Relaxed crystal structures

AlHf3N2 (P63/mmc), relaxed in r2SCAN:
{"group": "P6_3/mmc", "cell": {"a": 3.17, "c": 19.639}, "sites": [["Al", "2b", 0, 0, 0.25], ["Hf", "2a", 0, 0, 0], ["Hf", "4f", "1/3", "2/3", 0.1344], ["N", "4f", "1/3", "2/3", 0.5654]]}

ScHf3N2 (P63/mmc), relaxed in r2SCAN:
{"group": "P6_3/mmc", "cell": {"a": 3.209, "c": 20.9}, "sites": [["Sc", "2b", 0, 0, 0.25], ["Hf", "2a", 0, 0, 0], ["Hf", "4f", "1/3", "2/3", 0.1261], ["N", "4f", "1/3", "2/3", 0.5605]]}

Al8Hf24N15 (P3m1), no spin, relaxed in r2SCAN:
{"group": "P3m1", "cell": {"a": 6.346, "c": 19.627}, "sites": [["Hf", "1a", 0, 0, 0], ["Hf", "3d", 0.5025, 0.4975, -0.0026], ["Hf", "1a", 0, 0, 0.4993], ["Hf", "3d", 0.5, 0.5, 0.4994], ["Al", "1a", 0, 0, 0.2497], ["Al", "3d", 0.5032, 0.4968, 0.2492], ["Al", "1a", 0, 0, 0.7492], ["Al", "3d", 0.5, 0.5, 0.7493], ["Hf", "1c", "2/3", "1/3", 0.1309], ["Hf", "3d", 0.1638, 0.8362, 0.1334], ["Hf", "1c", "2/3", "1/3", 0.3655], ["Hf", "3d", 0.1666, 0.8334, 0.3646], ["Hf", "1b", "1/3", "2/3", 0.6339], ["Hf", "3d", 0.8333, 0.1667, 0.6338], ["Hf", "1b", "1/3", "2/3", 0.8661], ["Hf", "3d", 0.833, 0.167, 0.8653], ["N", "1c", "2/3", "1/3", 0.5646], ["N", "3d", 0.1667, 0.8333, 0.5646], ["N", "1c", "2/3", "1/3", 0.9333], ["N", "3d", 0.1656, 0.8344, 0.9324], ["N", "3d", 0.8338, 0.1662, 0.0641], ["N", "1b", "1/3", "2/3", 0.4339], ["N", "3d", 0.8337, 0.1663, 0.434]]}

CuHf3N2 (P63/mmc), relaxed in r2SCAN:
{"group": "P6_3/mmc", "cell": {"a": 3.218, "c": 18.413}, "sites": [["Cu", "2b", 0, 0, 0.25], ["Hf", "2a", 0, 0, 0], ["Hf", "4f", "1/3", "2/3", 0.1404], ["N", "4f", "1/3", "2/3", 0.5708]]}

GaZr3N2 (P63/mmc), relaxed in r2SCANh:
{"group": "P6_3/mmc", "cell": {"a": 3.23, "c": 19.43}, "sites": [["Ga", "2b", 0, 0, 0.25], ["Zr", "2a", 0, 0, 0], ["Zr", "4f", "1/3", "2/3", 0.1356], ["N", "4f", "1/3", "2/3", 0.5669]]}

GaHf3N2 (P63/mmc), relaxed in r2SCANh:
{"group": "P6_3/mmc", "cell": {"a": 3.177, "c": 19.284}, "sites": [["Ga", "2b", 0, 0, 0.25], ["Hf", "2a", 0, 0, 0], ["Hf", "4f", "1/3", "2/3", 0.1362], ["N", "4f", "1/3", "2/3", 0.5664]]}
